Relaxed structures: Ag2MoBr6

Sheets with different numbers of (0001) layers were taken from layered Ag2MoBr6, stacked as in the bulk. Indices refer to the conventional cell of the ordered crystal (R-3). Each sheet stands free in vacuum, and its atoms and in-plane lattice relaxed.

Ag2MoBr6 (R-3), spin-polarized, relaxed in rVV10:
{"group": "R-3", "cell": {"a": 6.993, "c": 17.566}, "sites": [["Ag", "6c", 0, 0, 0.3215], ["Br", "18f", 0.0172, 0.7072, 0.086], ["Mo", "3a", 0, 0, 0]]}

A sheet of Ag2MoBr6 (R-3), 1 layer, spin-polarized, relaxed in r2SCAN+rVV10:
9
Lattice="6.8521 0 0 -3.426 5.9341 0 0 0 16.0211" pbc="T T F"
Br 4.771 0 6.505
Br 1.041 1.803 6.505
Br -2.385 4.131 6.505
Mo 0 0 8.011
Ag 3.426 1.978 8.011
Ag 0 3.956 8.011
Br 2.081 0 9.516
Br -1.041 1.803 9.516
Br 2.385 4.131 9.516

A sheet of Ag2MoBr6 (R-3), 1 layer, spin-polarized, relaxed in rVV10:
9
Lattice="6.9825 0 0 -3.4913 6.0471 0 0 0 16.0211" pbc="T T F"
Br 4.881 0 6.488
Br 1.051 1.82 6.488
Br -2.44 4.227 6.488
Mo 0 0 8.011
Ag 3.491 2.016 8.011
Ag 0 4.031 8.011
Br 2.102 0 9.533
Br -1.051 1.82 9.533
Br 2.44 4.227 9.533

A sheet of Ag2MoBr6 (R-3), 2 layers, spin-polarized, relaxed in r2SCAN+rVV10:
18
Lattice="6.8537 0 0 -3.4269 5.9355 0 0 0 21.877" pbc="T T F"
Br 4.778 0.026 6.457
Br 1.061 1.785 6.457
Br 4.442 4.125 6.457
Ag 0 3.957 7.891
Mo 0 0 7.984
Ag 3.427 1.978 8.004
Br -1.008 1.831 9.465
Br 2.345 4.147 9.465
Br -1.337 5.893 9.465
Br 4.434 0.148 12.412
Br 1.337 2.021 12.412
Br 4.509 3.767 12.412
Ag 0 0 13.873
Mo 3.427 1.978 13.893
Ag 0 3.957 13.986
Br 2.366 0.194 15.419
Br 5.503 1.952 15.419
Br 2.412 3.789 15.419

A sheet of Ag2MoBr6 (R-3), 2 layers, spin-polarized, relaxed in rVV10:
18
Lattice="6.9852 0 0 -3.4926 6.0494 0 0 0 21.877" pbc="T T F"
Br 4.889 0.047 6.481
Br 1.088 1.792 6.481
Br 4.5 4.211 6.481
Ag 0 4.033 7.875
Mo 0 0 8.033
Ag 3.493 2.016 8.075
Br -1.003 1.86 9.521
Br 2.383 4.251 9.521
Br -1.38 5.987 9.521
Br 4.495 0.156 12.356
Br 1.38 2.078 12.356
Br 4.603 3.815 12.356
Ag 0 0 13.802
Mo 3.493 2.016 13.844
Ag 0 4.033 14.002
Br 2.404 0.225 15.396
Br 5.588 1.97 15.396
Br 2.485 3.855 15.396
